Relaxed structures from a DFT study of one Ir atom on free-standing monolayer 1H-MoS2 with Nb in place of one Mo

They can include metastable forms and reference structures, such as a clean host or a free molecule. Learned potentials proposed many of the starting structures, and made any amorphous part.

A slab (IrMo26NbS54), relaxed in r2SCAN+rVV10:
82
Lattice="14.2758 8.2421 0 -14.2758 8.2421 0 0 0 17" pbc="T T F"
S -6.345 7.325 6.347
S -3.173 7.328 6.347
S 3.171 7.327 6.347
S 6.343 7.325 6.347
S -4.761 10.074 6.347
S 4.759 10.074 6.347
S -3.177 1.833 6.377
S 3.174 1.833 6.377
S -0.001 1.851 6.39
S -7.94 4.583 6.355
S -4.763 4.577 6.356
S -1.591 4.576 6.368
S 1.588 4.575 6.368
S 4.761 4.577 6.356
S 7.937 4.583 6.355
S -12.674 7.317 6.39
S -9.519 7.331 6.369
S -0.001 7.318 6.355
S 9.517 7.331 6.369
S 12.672 7.317 6.39
S -7.932 10.078 6.356
S -1.584 10.072 6.356
S 1.582 10.072 6.356
S 7.929 10.078 6.356
S -3.169 12.82 6.369
S -0.001 12.818 6.377
S 3.167 12.82 6.368
Nb -0.001 0 7.937
Mo -4.769 2.753 7.924
Mo -1.621 2.759 7.945
Mo 1.618 2.758 7.945
Mo 4.767 2.752 7.924
Mo -9.517 5.494 7.922
Mo -6.349 5.497 7.908
Mo -3.181 5.506 7.911
Mo -0.001 5.496 7.921
Mo 3.179 5.505 7.911
Mo 6.346 5.497 7.909
Mo 9.515 5.494 7.922
Mo -7.919 8.244 7.911
Mo -4.759 8.242 7.903
Mo -1.588 8.239 7.908
Mo 1.586 8.239 7.908
Mo 4.757 8.242 7.903
Mo 7.916 8.243 7.911
Mo -11.078 8.265 7.945
Mo 11.076 8.265 7.945
Mo -6.342 10.991 7.909
Mo -3.179 10.978 7.911
Mo -0.001 10.979 7.923
Mo 3.177 10.977 7.911
Mo 6.34 10.991 7.908
Mo -1.58 13.703 7.945
Mo 1.578 13.703 7.945
S -3.199 1.846 9.498
S 3.196 1.846 9.499
S -7.929 4.577 9.469
S -4.768 4.591 9.47
S -1.608 4.61 9.479
S 1.605 4.609 9.479
S 4.766 4.59 9.47
S 7.927 4.577 9.469
S -9.481 7.328 9.479
S -6.337 7.327 9.465
S -3.178 7.334 9.465
S -0.001 7.33 9.469
S 3.176 7.334 9.465
S 6.335 7.327 9.465
S 9.479 7.329 9.479
S -7.917 10.075 9.47
S -4.763 10.066 9.465
S -1.593 10.06 9.47
S 1.591 10.06 9.47
S 4.761 10.066 9.465
S 7.915 10.076 9.47
S -3.19 12.788 9.479
S -0.001 12.792 9.498
S 3.188 12.788 9.479
S -0.002 1.998 9.605
S -12.547 7.243 9.604
S 12.545 7.243 9.604
Ir -0.001 0 10.653

A slab (IrMo26NbS54), relaxed in r2SCAN+rVV10:
82
Lattice="14.2758 8.2421 0 -14.2758 8.2421 0 0 0 17" pbc="T T F"
S -0.001 1.866 6.331
S -7.929 4.576 6.332
S -4.756 4.576 6.333
S -1.59 4.581 6.338
S 1.587 4.592 6.329
S 4.758 4.581 6.331
S -9.504 7.326 6.337
S -6.338 7.325 6.331
S -3.168 7.329 6.339
S -0.006 7.332 6.339
S 3.167 7.337 6.331
S 6.338 7.33 6.339
S -11.099 10.072 6.341
S -7.921 10.078 6.338
S 4.749 10.08 6.339
S 7.926 10.069 6.341
S 1.625 15.543 6.335
S 7.938 4.583 6.354
S 9.502 7.319 6.358
S -4.75 10.079 6.354
S -1.588 10.076 6.361
S 1.571 10.086 6.357
S 11.1 10.062 6.361
S -3.161 12.824 6.404
S -0.02 12.833 6.412
S 3.167 12.82 6.355
S -1.624 15.535 6.375
Mo -4.767 2.751 7.897
Mo -1.595 2.764 7.906
Mo 1.599 2.771 7.892
Mo 4.763 2.751 7.89
Mo -9.503 5.495 7.896
Mo -6.341 5.493 7.888
Mo -3.174 5.498 7.893
Mo -0.001 5.5 7.892
Mo 3.171 5.505 7.886
Mo 6.333 5.498 7.895
Mo 9.499 5.508 7.935
Nb -14.243 8.247 7.92
Mo -11.077 8.243 7.905
Mo -7.918 8.241 7.891
Mo -4.758 8.235 7.896
Mo -1.588 8.237 7.909
Mo 1.584 8.24 7.896
Mo 4.751 8.246 7.893
Mo 7.914 8.243 7.908
Mo 11.053 8.236 7.934
Mo -6.345 10.989 7.906
Mo -3.164 10.965 7.932
Mo -0.021 10.971 7.934
Mo 3.173 10.988 7.908
Mo 6.341 10.99 7.893
Mo -1.597 13.737 7.935
Mo 1.605 13.737 7.939
S 3.181 1.843 9.447
S -7.92 4.579 9.449
S -4.761 4.583 9.449
S 1.593 4.596 9.447
S 4.748 4.581 9.446
S -6.342 7.318 9.449
S 3.171 7.326 9.449
S -3.188 1.857 9.46
S 0.015 1.896 9.477
S -1.589 4.594 9.454
S 7.894 4.578 9.464
S -12.631 7.322 9.499
S -9.491 7.327 9.454
S -3.178 7.317 9.456
S 0.003 7.319 9.456
S 6.323 7.327 9.455
S 9.475 7.335 9.488
S 12.663 7.411 9.539
S -4.775 10.046 9.465
S -1.591 10.046 9.489
S -7.934 10.071 9.451
S 1.595 10.052 9.465
S 4.761 10.072 9.455
S 7.92 10.082 9.455
S 3.212 12.815 9.467
S -3.306 12.739 9.587
S 0.119 12.75 9.591
Ir -1.596 13.708 10.671

A slab (IrMo26NbS54), relaxed in r2SCAN+rVV10:
82
Lattice="14.2758 8.2421 0 -14.2758 8.2421 0 0 0 17" pbc="T T F"
S -0.002 1.9 6.159
S -7.921 4.577 6.21
S -4.758 4.58 6.215
S -1.593 4.596 6.208
S 1.59 4.596 6.208
S 4.755 4.58 6.215
S 7.918 4.577 6.21
S -12.627 7.32 6.162
S -9.5 7.334 6.212
S -6.339 7.324 6.214
S -3.173 7.33 6.213
S -0.002 7.331 6.214
S 3.17 7.33 6.213
S 6.336 7.325 6.214
S 9.497 7.334 6.212
S 12.624 7.32 6.162
S -11.093 10.073 6.216
S -7.932 10.072 6.215
S -4.767 10.067 6.209
S -1.583 10.066 6.212
S 1.58 10.067 6.212
S 4.764 10.067 6.209
S 7.928 10.072 6.215
S 11.09 10.073 6.216
S -3.209 12.799 6.18
S -0.001 12.792 6.183
S 3.206 12.799 6.181
Nb -0.001 0.018 7.698
Mo -1.613 13.715 7.706
Mo 1.609 13.715 7.707
Mo -4.764 2.75 7.773
Mo -1.596 2.766 7.759
Mo 1.593 2.766 7.759
Mo 4.761 2.75 7.773
Mo -9.51 5.492 7.761
Mo -6.342 5.495 7.771
Mo -3.174 5.502 7.771
Mo -0.002 5.502 7.768
Mo 3.171 5.502 7.771
Mo 6.338 5.495 7.771
Mo 9.507 5.491 7.76
Mo -11.072 8.247 7.776
Mo -7.919 8.24 7.773
Mo -4.758 8.242 7.771
Mo -1.589 8.242 7.773
Mo 1.586 8.242 7.773
Mo 4.754 8.242 7.771
Mo 7.916 8.24 7.774
Mo 11.068 8.247 7.777
Mo -6.348 10.988 7.769
Mo -3.181 10.985 7.76
Mo -0.002 10.975 7.776
Mo 3.177 10.985 7.76
Mo 6.344 10.988 7.769
S -3.174 1.841 9.32
S 3.171 1.841 9.319
S -0.001 1.859 9.319
S -7.931 4.578 9.324
S -4.758 4.582 9.329
S -1.589 4.586 9.324
S 1.586 4.586 9.324
S 4.755 4.582 9.328
S 7.927 4.578 9.324
S -9.498 7.32 9.326
S -6.337 7.324 9.33
S -3.174 7.328 9.33
S -0.002 7.327 9.329
S 3.171 7.328 9.33
S 6.334 7.324 9.33
S 9.495 7.319 9.326
S -7.928 10.074 9.329
S -4.76 10.075 9.324
S -1.596 10.072 9.323
S 1.593 10.072 9.324
S 4.757 10.075 9.325
S 7.925 10.074 9.329
S -3.174 12.818 9.302
S 3.17 12.819 9.302
S -0.002 12.892 9.285
S -1.563 15.514 9.313
S 1.561 15.514 9.314
Ir -0.003 14.623 10.841

A slab (IrMo26NbS54), relaxed in r2SCAN+rVV10:
82
Lattice="14.2758 8.2421 0 -14.2758 8.2421 0 0 0 17" pbc="T T F"
S -3.178 1.878 6.008
S -4.777 4.602 6.031
S -3.188 7.326 6.041
S -0.004 7.307 6.044
S 9.485 7.331 6.047
S 1.596 10.047 6.031
S -1.605 10.057 6.038
S 4.75 10.061 6.041
S 7.907 10.067 6.038
S -3.185 12.792 6.047
S 0.037 12.794 6.009
S 6.325 12.829 6.044
S -0.012 1.788 6.108
S 3.156 1.823 6.101
S -1.587 4.573 6.057
S 1.585 4.553 6.075
S 4.764 4.569 6.083
S 7.954 4.593 6.103
S -9.54 7.339 6.075
S -6.366 7.338 6.054
S 3.172 7.303 6.054
S 6.333 7.316 6.063
S 12.626 7.29 6.122
S -7.938 10.084 6.083
S -4.774 10.07 6.063
S 3.166 12.825 6.057
S 1.542 15.581 6.108
Mo 4.754 2.745 7.646
Mo -4.781 2.771 7.58
Mo -1.615 2.753 7.624
Mo -6.36 5.501 7.599
Mo -3.186 5.5 7.596
Mo -0.006 5.489 7.615
Mo 3.169 5.488 7.627
Mo 6.347 5.499 7.64
Mo -7.939 8.243 7.627
Mo -4.769 8.237 7.612
Mo -1.594 8.228 7.595
Mo 1.583 8.227 7.599
Mo 4.749 8.237 7.612
Mo 7.908 8.247 7.613
Mo 11.003 8.322 7.577
Mo -6.341 10.99 7.64
Mo -3.18 10.968 7.613
Mo 0.008 10.959 7.58
Mo 3.17 10.976 7.596
Mo 6.328 10.991 7.595
Mo -1.568 13.611 7.577
Mo 1.576 13.71 7.624
Mo 4.75 13.736 7.615
Mo 1.576 2.744 7.654
Mo 9.553 5.516 7.656
Mo -11.112 8.236 7.654
Nb 14.199 8.199 7.729
S -4.776 4.588 9.149
S -1.578 10.047 9.148
S 1.585 10.055 9.149
S 7.912 10.095 9.148
S 3.166 1.828 9.207
S -3.22 1.879 9.151
S -0.037 1.875 9.233
S -1.607 4.593 9.167
S 1.576 4.589 9.189
S 4.755 4.583 9.193
S 7.944 4.587 9.195
S -9.514 7.313 9.189
S -6.351 7.318 9.17
S -3.177 7.319 9.159
S -0.007 7.323 9.159
S 3.161 7.326 9.17
S 6.33 7.338 9.18
S 9.521 7.357 9.241
S -7.93 10.07 9.193
S -4.756 10.056 9.18
S 4.75 10.074 9.158
S -3.144 12.81 9.241
S 0.016 12.757 9.151
S 3.174 12.797 9.167
S 6.338 12.817 9.159
S 1.605 15.515 9.233
Ir 11.921 6.883 9.542
S 13.218 7.63 10.992

A slab (IrMo26NbS54, net moment 2 μB), relaxed in r2SCAN+rVV10:
82
Lattice="14.2758 8.2421 0 -14.2758 8.2421 0 0 0 17" pbc="T T F"
S 1.883 9.885 6.849
S 3.107 1.807 6.946
S -0.044 1.919 6.937
S -3.229 2.08 6.896
S 4.726 4.538 6.935
S -7.908 4.609 6.935
S 1.567 4.591 6.938
S 7.835 4.582 6.92
S -4.772 4.71 6.934
S -1.597 4.686 6.937
S 3.246 7.242 6.932
S -9.554 7.329 6.944
S 6.349 7.314 6.937
S -6.389 7.362 6.937
S -3.163 7.421 6.945
S 0.019 7.358 6.945
S 12.521 7.611 6.87
S -4.913 10.048 6.873
S 4.888 10.038 6.929
S -8.009 10.07 6.937
S 7.952 10.138 6.939
S 0.282 12.565 6.882
S -3.32 12.831 6.926
S 1.549 15.489 6.94
S 9.444 7.428 6.965
S -1.542 10.201 7.01
S 3.268 12.765 6.953
Mo 4.697 2.721 8.501
Mo 1.556 2.778 8.501
Mo -4.78 2.901 8.501
Mo -1.637 2.881 8.501
Mo -9.482 5.494 8.5
Mo 0.002 5.543 8.5
Mo 3.176 5.451 8.501
Mo 6.294 5.478 8.501
Mo 9.345 5.501 8.501
Mo -6.361 5.56 8.501
Mo -3.179 5.603 8.501
Mo -11.156 8.216 8.5
Mo 1.699 8.153 8.5
Mo 4.805 8.208 8.501
Mo -7.977 8.255 8.501
Mo -4.809 8.278 8.501
Mo -1.558 8.295 8.5
Mo 7.89 8.3 8.501
Nb 14.196 8.278 8.501
Mo 11 8.599 8.501
Mo 0.494 10.728 8.499
Mo -3.469 10.891 8.5
Mo 3.335 10.894 8.5
Mo -6.436 10.992 8.501
Mo 6.398 11.022 8.501
Mo -1.392 12.259 8.499
Mo 1.671 13.658 8.5
Ir -2.334 14.398 8.5
S 9.444 7.427 10.037
S -1.542 10.202 9.99
S 3.267 12.765 10.047
S 3.107 1.806 10.055
S -0.044 1.919 10.064
S -3.229 2.08 10.106
S 4.726 4.538 10.066
S -7.908 4.609 10.067
S 1.567 4.591 10.063
S 7.835 4.582 10.082
S -4.772 4.71 10.068
S -1.596 4.686 10.064
S 3.246 7.242 10.069
S -9.554 7.329 10.057
S 6.349 7.314 10.065
S -6.388 7.362 10.064
S -3.163 7.421 10.055
S 0.019 7.358 10.056
S 12.521 7.611 10.131
S -4.913 10.048 10.128
S 4.888 10.038 10.072
S -8.009 10.07 10.064
S 7.952 10.139 10.063
S 0.281 12.565 10.117
S -3.319 12.83 10.074
S 1.548 15.488 10.06
S 1.882 9.886 10.151

A slab (IrMo26NbS54, net moment 2 μB), relaxed in r2SCAN+rVV10:
82
Lattice="14.2758 8.2421 0 -14.2758 8.2421 0 0 0 17" pbc="T T F"
S 12.787 7.958 6.597
S -3.635 12.4 6.663
S -3.208 2.043 6.943
S 9.45 7.357 6.855
S 0.069 1.992 7.044
S 7.739 4.494 6.951
S 6.286 7.326 7.008
S 7.9 10.119 7.01
Ir -2.419 14.231 7.04
S -7.931 4.589 7.099
S -4.773 4.639 7.08
S 1.592 4.62 7.106
S 4.699 4.559 7.077
S -1.576 4.656 7.078
S -12.606 7.285 7.086
S -9.501 7.31 7.12
S -6.365 7.305 7.114
S -3.169 7.331 7.11
S 0.008 7.336 7.115
S 3.159 7.328 7.092
S -4.831 9.945 7.072
S -7.978 10.024 7.086
S -1.552 10.044 7.11
S -11.103 10.065 7.114
S 1.6 10.061 7.132
S 4.746 10.082 7.084
S 3.199 12.811 7.136
S 0.045 12.795 7.189
Mo 11.132 8.397 8.347
Mo -4.866 13.627 8.353
Mo 7.916 8.245 8.501
Nb 0.035 0.059 8.564
Mo -4.774 2.772 8.581
Mo -1.601 2.811 8.59
Mo 6.313 5.492 8.579
Mo 4.764 8.239 8.623
Mo -3.222 10.917 8.577
Mo -6.388 10.964 8.601
Mo 6.352 10.983 8.626
Mo 1.613 2.801 8.663
Mo -9.488 5.484 8.681
Mo -6.35 5.489 8.667
Mo -3.172 5.509 8.655
Mo 0.004 5.515 8.67
Mo 3.171 5.511 8.66
Mo -11.072 8.235 8.674
Mo -7.932 8.227 8.678
Mo -4.779 8.202 8.672
Mo -1.581 8.234 8.674
Mo 1.602 8.229 8.675
Mo 0.025 10.949 8.707
Mo -9.524 10.984 8.654
Mo 3.196 10.974 8.679
Mo 1.636 13.72 8.71
Mo -1.389 13.596 8.918
S 9.587 7.29 9.898
S 7.947 4.605 10.083
S 6.399 7.328 10.126
S 12.634 7.396 10.097
S 7.955 10.018 10.127
S 11.095 10.045 10.079
S -3.283 12.786 10.086
S 3.178 1.839 10.222
S -0.011 1.885 10.179
S -4.755 4.552 10.195
S -1.594 4.579 10.205
S 1.595 4.607 10.234
S 4.777 4.592 10.191
S -12.672 7.344 10.229
S -9.503 7.317 10.244
S -6.353 7.305 10.242
S -3.173 7.316 10.231
S 0.006 7.329 10.237
S 3.209 7.329 10.218
S 1.625 10.029 10.243
S 4.797 10.049 10.203
S -7.93 10.082 10.21
S -4.787 10.067 10.177
S -1.631 10.065 10.21
S 3.234 12.802 10.247
S 6.368 12.783 10.223
S 0.2 12.696 10.403

A slab (IrMo26NbS54), relaxed in r2SCAN+rVV10:
82
Lattice="14.2758 8.2421 0 -14.2758 8.2421 0 0 0 17" pbc="T T F"
S -12.561 7.252 6.678
S 3.188 7.353 6.742
S -4.774 10.046 6.742
S 3.161 1.853 6.804
S -4.727 4.53 6.847
S -7.9 4.561 6.784
S 1.592 4.61 6.815
S 4.77 4.581 6.758
S -9.488 7.316 6.765
S -6.334 7.289 6.762
S -3.169 7.301 6.785
S 0.003 7.328 6.773
S 6.368 7.335 6.785
S -7.933 10.057 6.75
S -1.583 10.062 6.757
S 1.599 10.083 6.75
S 4.796 10.082 6.762
S 7.989 10.07 6.847
S -6.345 12.816 6.773
S -3.196 12.799 6.815
S -0.024 12.819 6.804
S 3.196 12.8 6.765
S -1.582 4.571 6.887
S 9.525 7.326 6.887
S -0.004 1.949 6.966
S 12.585 7.271 6.966
S -3.08 1.778 7.085
Mo -9.495 5.482 8.324
Mo 3.207 5.545 8.315
Mo 6.34 5.486 8.326
Nb -14.143 8.165 8.282
Mo -11.056 8.236 8.332
Mo -7.91 8.227 8.315
Mo -4.769 8.23 8.316
Mo -1.581 8.25 8.326
Mo 1.601 8.262 8.309
Mo 4.763 8.256 8.316
Mo -3.2 10.934 8.315
Mo -9.498 10.987 8.322
Mo -6.355 10.966 8.309
Mo 0.012 10.973 8.322
Mo 3.195 10.978 8.315
Mo 1.615 13.698 8.332
Mo 1.662 2.84 8.431
Mo -6.334 5.486 8.354
Mo -3.176 5.522 8.397
Mo 0.01 5.558 8.386
Mo 7.905 8.231 8.397
Mo 6.357 10.984 8.354
Mo -1.629 13.624 8.431
Mo -4.809 13.696 8.386
Mo -4.766 2.751 8.458
Mo -1.538 2.937 8.633
Mo 10.962 8.105 8.633
S -7.931 4.579 9.901
S 4.768 4.581 9.876
S 1.676 4.729 9.922
S -12.59 7.268 9.899
S -9.478 7.313 9.88
S -6.343 7.328 9.887
S 6.289 7.307 9.9
S -3.184 7.383 9.9
S 0.024 7.402 9.899
S 3.187 7.366 9.872
S -4.786 10.04 9.872
S -11.034 10.068 9.906
S -7.921 10.055 9.872
S -1.584 10.064 9.876
S 1.606 10.074 9.872
S 4.758 10.07 9.887
S -3.258 12.667 9.921
S -6.399 12.762 9.899
S 0.039 12.763 9.906
S 3.203 12.793 9.88
S -4.78 4.616 9.962
S -1.597 4.805 10.042
S 9.316 7.222 10.042
S 7.888 10.072 9.962
Ir -1.111 0.641 10.13
S -3.23 1.864 10.114
S 0.182 2.444 10.322
S -2.026 15.104 10.321

A slab (IrMo26NbS54, net moment 2 μB), relaxed in r2SCAN+rVV10:
82
Lattice="14.2758 8.2421 0 -14.2758 8.2421 0 0 0 17" pbc="T T F"
S 3.472 12.623 6.845
S 1.911 15.302 6.836
S -0.135 2.136 6.907
S -7.803 4.542 6.929
S -4.736 4.645 6.937
S 4.692 4.554 6.942
S 7.846 4.569 6.935
S -1.638 4.844 6.89
S 3.153 7.334 6.938
S 6.313 7.282 6.934
S 9.41 7.318 6.916
S 12.517 7.328 6.92
S -6.328 7.355 6.933
S -0.006 7.438 6.937
S -3.192 7.461 6.932
S 4.843 9.983 6.93
S -7.987 10.076 6.944
S -4.816 10.107 6.936
S 1.611 10.107 6.947
S 7.946 10.062 6.936
S -1.585 10.166 6.947
S -3.333 12.789 6.871
S -3.228 1.939 6.971
S 1.544 4.645 6.95
S -9.424 7.277 6.957
S -11.184 10.02 6.963
S 0.038 12.931 7.011
Ir -0.818 0.691 8.5
Mo 4.685 2.725 8.5
Mo -4.792 2.81 8.5
Mo 1.517 2.811 8.5
Mo -1.665 3.132 8.5
Mo -6.292 5.526 8.5
Mo 3.135 5.516 8.5
Mo 6.281 5.466 8.5
Mo 9.416 5.488 8.5
Mo -0.039 5.631 8.5
Mo -3.193 5.653 8.5
Mo -11.025 8.166 8.5
Mo -7.901 8.242 8.5
Mo 4.766 8.192 8.5
Mo 7.88 8.224 8.5
Mo 10.914 8.231 8.5
Mo -4.784 8.306 8.5
Mo -1.597 8.347 8.5
Mo 1.591 8.29 8.5
Mo 3.303 10.893 8.5
Mo -6.407 11 8.5
Mo -3.238 11.019 8.5
Mo 0.024 11.043 8.5
Mo 6.399 10.952 8.5
Mo 2.077 13.451 8.5
Mo -1.882 13.629 8.5
Mo 4.918 13.641 8.5
Nb 0.23 15.06 8.5
S -3.228 1.938 10.029
S 1.544 4.645 10.05
S -9.424 7.277 10.043
S -11.184 10.02 10.037
S 0.038 12.931 9.989
S -0.135 2.136 10.093
S -7.804 4.542 10.071
S -4.736 4.645 10.063
S 4.692 4.554 10.058
S 7.846 4.569 10.065
S -1.638 4.844 10.11
S 3.153 7.334 10.062
S 6.313 7.282 10.066
S 9.41 7.318 10.084
S 12.517 7.328 10.08
S -6.328 7.355 10.067
S -0.006 7.438 10.063
S -3.191 7.461 10.068
S 4.843 9.983 10.07
S -7.987 10.076 10.056
S -4.816 10.107 10.064
S 1.611 10.107 10.053
S 7.946 10.062 10.064
S -1.585 10.166 10.053
S -3.333 12.789 10.129
S 3.472 12.623 10.155
S 1.911 15.302 10.164

A slab (IrMo26NbS54), relaxed in r2SCAN+rVV10:
82
Lattice="14.2758 8.2421 0 -14.2758 8.2421 0 0 0 17" pbc="T T F"
S 3.168 1.841 6.494
S -7.936 4.591 6.459
S -4.761 4.594 6.478
S -1.587 4.569 6.529
S 1.592 4.591 6.489
S 4.77 4.591 6.469
S 7.964 4.6 6.508
S -9.507 7.333 6.469
S -6.34 7.341 6.455
S -3.167 7.329 6.477
S -0.002 7.324 6.48
S 3.176 7.337 6.459
S 6.349 7.332 6.471
S 9.524 7.318 6.528
S -7.922 10.094 6.468
S -4.752 10.088 6.482
S -1.587 10.084 6.501
S 1.583 10.082 6.48
S 4.755 10.085 6.461
S 7.932 10.083 6.479
S 3.155 12.829 6.5
S 1.611 15.536 6.51
S -3.177 1.859 6.556
S -0.01 1.874 6.558
S -0.036 12.849 6.599
S -3.131 12.851 6.6
S -1.616 15.539 6.768
Mo 4.771 2.763 8.029
Mo -9.506 5.501 8.03
Mo -6.354 5.516 8.018
Mo 3.187 5.518 8.026
Mo 6.345 5.506 8.036
Mo -11.059 8.246 8.05
Mo -4.762 8.244 8.026
Mo -1.585 8.241 8.04
Mo 1.595 8.242 8.026
Mo -7.917 8.253 8.018
Mo 4.759 8.253 8.019
Mo 7.908 8.251 8.046
Mo -6.344 10.994 8.04
Mo 3.183 10.986 8.035
Mo 6.336 11.003 8.02
Nb 0.101 0.061 8.146
Mo -4.792 2.791 8.055
Mo -1.612 2.796 8.149
Mo 1.614 2.792 8.069
Mo -3.181 5.515 8.051
Mo 0.008 5.511 8.056
Mo 9.511 5.5 8.113
Mo 10.995 8.345 8.129
Mo -3.186 10.964 8.074
Mo 0.015 10.96 8.07
Mo 1.611 13.719 8.109
Mo -1.583 13.652 8.277
S -7.927 4.589 9.579
S -4.794 4.629 9.596
S 1.624 4.633 9.605
S 4.763 4.592 9.586
S 7.895 4.571 9.618
S -1.595 4.655 9.642
S -9.473 7.33 9.59
S -6.348 7.338 9.579
S -3.181 7.344 9.595
S 0.012 7.343 9.596
S 3.185 7.341 9.581
S 6.321 7.336 9.591
S 9.443 7.347 9.647
S -4.785 10.047 9.604
S -1.584 10.043 9.617
S 1.618 10.045 9.599
S -11.062 10.09 9.598
S -7.929 10.078 9.584
S 4.766 10.076 9.582
S 7.889 10.097 9.593
S 3.225 12.799 9.614
S -12.567 7.311 9.671
S -3.261 12.716 9.691
S 0.101 12.708 9.682
S -3.272 1.977 9.762
S 0.079 2.013 9.802
Ir 12.686 8.644 10.088
S -1.554 14.818 10.545

A slab (IrMo26NbS54), relaxed in r2SCAN+rVV10:
82
Lattice="14.2758 8.2421 0 -14.2758 8.2421 0 0 0 17" pbc="T T F"
S -4.763 4.581 6.646
S 7.931 4.58 6.65
S -3.177 7.331 6.633
S 6.347 7.32 6.636
S -4.764 10.08 6.636
S -1.586 10.075 6.638
S 1.585 10.069 6.646
S 4.759 10.068 6.633
S 7.931 10.074 6.638
S -3.156 1.832 6.703
S -7.945 4.589 6.659
S -1.581 4.569 6.701
S 1.585 4.562 6.742
S 4.747 4.568 6.69
S -9.532 7.334 6.742
S -6.361 7.334 6.658
S 0.001 7.311 6.659
S 3.17 7.309 6.659
S 9.528 7.331 6.664
S 12.684 7.324 6.712
S -7.947 10.07 6.69
S -3.163 12.829 6.664
S 0.008 12.836 6.703
S 3.166 12.831 6.701
S 3.134 1.81 6.899
S 0.024 1.858 6.879
S -12.655 7.334 6.88
Mo -6.343 5.494 8.207
Mo -3.191 5.52 8.208
Mo 6.353 5.506 8.212
Mo 9.512 5.492 8.212
Mo -4.756 8.25 8.195
Mo -1.593 8.246 8.196
Mo 1.586 8.244 8.207
Mo 4.765 8.241 8.195
Mo 7.922 8.242 8.198
Mo -6.332 10.992 8.212
Mo -3.178 10.982 8.199
Mo -0.006 10.97 8.213
Mo 3.184 10.961 8.209
Mo 6.344 10.982 8.196
Mo 9.496 10.995 8.212
Mo -1.64 2.786 8.306
Mo 4.806 2.776 8.282
Mo -0.003 5.521 8.26
Mo 3.179 5.516 8.256
Mo -7.91 8.239 8.256
Mo 11.073 8.243 8.261
Mo -1.602 13.711 8.261
Mo 1.592 13.672 8.307
Mo 4.78 13.722 8.26
Mo 1.591 2.864 8.435
Mo -11.001 8.189 8.435
Nb 14.218 8.21 8.406
S -4.77 4.588 9.764
S 4.801 4.634 9.806
S 7.935 4.582 9.767
S -1.643 4.669 9.806
S -6.305 7.318 9.774
S -3.181 7.349 9.756
S 6.347 7.338 9.759
S 9.471 7.316 9.779
S -0.012 7.371 9.776
S 3.185 7.366 9.774
S -7.863 10.084 9.806
S -4.748 10.07 9.759
S -1.6 10.061 9.757
S 1.588 10.06 9.764
S 4.774 10.055 9.756
S 7.912 10.069 9.757
S 11.018 10.081 9.81
S -0.037 12.744 9.81
S 3.222 12.727 9.806
S -3.205 12.788 9.779
S 6.377 12.79 9.776
S 1.594 4.716 9.885
S -9.395 7.266 9.885
S 12.569 7.258 9.88
S 3.381 1.954 10.029
S -0.277 2.137 10.188
S 1.71 15.175 10.19
Ir 1.477 0.852 10.367

A slab (IrMo26NbS54, net moment 2 μB), relaxed in r2SCAN+rVV10:
82
Lattice="14.2758 8.2421 0 -14.2758 8.2421 0 0 0 17" pbc="T T F"
S 3.168 1.844 6.341
S -0.01 1.879 6.332
S -7.938 4.591 6.333
S -4.765 4.589 6.334
S -1.599 4.595 6.34
S 1.578 4.606 6.33
S 4.748 4.595 6.332
S -12.66 7.316 6.335
S -9.513 7.341 6.338
S -6.346 7.339 6.332
S -3.177 7.343 6.34
S -0.015 7.346 6.341
S 6.329 7.344 6.34
S 3.158 7.35 6.332
S -7.93 10.092 6.339
S 4.74 10.094 6.34
S 7.917 10.083 6.342
S 7.929 4.597 6.355
S 9.493 7.334 6.359
S 12.642 7.307 6.376
S -4.759 10.093 6.355
S -1.598 10.09 6.362
S 1.561 10.1 6.358
S 11.091 10.075 6.363
S -3.169 12.839 6.406
S -0.029 12.847 6.412
S 3.159 12.834 6.355
Nb 0.024 0.017 7.922
Mo -4.777 2.765 7.899
Mo -1.604 2.777 7.908
Mo 1.591 2.785 7.893
Mo 4.754 2.765 7.891
Mo -9.512 5.509 7.896
Mo -6.35 5.507 7.888
Mo -3.183 5.511 7.894
Mo -0.01 5.513 7.893
Mo 3.162 5.519 7.887
Mo 6.324 5.512 7.895
Mo 9.49 5.523 7.936
Mo -4.767 8.249 7.897
Mo 11.044 8.249 7.936
Mo -11.085 8.257 7.905
Mo -7.927 8.255 7.892
Mo -1.597 8.251 7.911
Mo 1.575 8.254 7.897
Mo 4.741 8.26 7.893
Mo 7.905 8.257 7.91
Mo -6.354 11.003 7.907
Mo -3.173 10.979 7.934
Mo -0.03 10.985 7.935
Mo 3.164 11.003 7.909
Mo 6.332 11.004 7.894
Mo -1.605 13.752 7.936
Mo 1.596 13.753 7.938
S 3.172 1.857 9.448
S -7.929 4.593 9.45
S 1.584 4.61 9.448
S 4.739 4.595 9.447
S -6.351 7.332 9.45
S 3.162 7.34 9.45
S -3.198 1.87 9.462
S 0.007 1.909 9.478
S -4.771 4.598 9.45
S -1.598 4.608 9.455
S 7.885 4.592 9.465
S -12.639 7.336 9.5
S -9.5 7.341 9.454
S -3.187 7.331 9.457
S -0.006 7.333 9.457
S 6.313 7.341 9.456
S 9.466 7.349 9.49
S 12.655 7.429 9.547
S -7.943 10.085 9.452
S -4.784 10.06 9.466
S -1.6 10.061 9.49
S 1.586 10.066 9.466
S 4.752 10.086 9.456
S 7.91 10.096 9.456
S 3.202 12.83 9.467
S -3.319 12.752 9.59
S 0.11 12.765 9.59
Ir -1.608 13.719 10.67
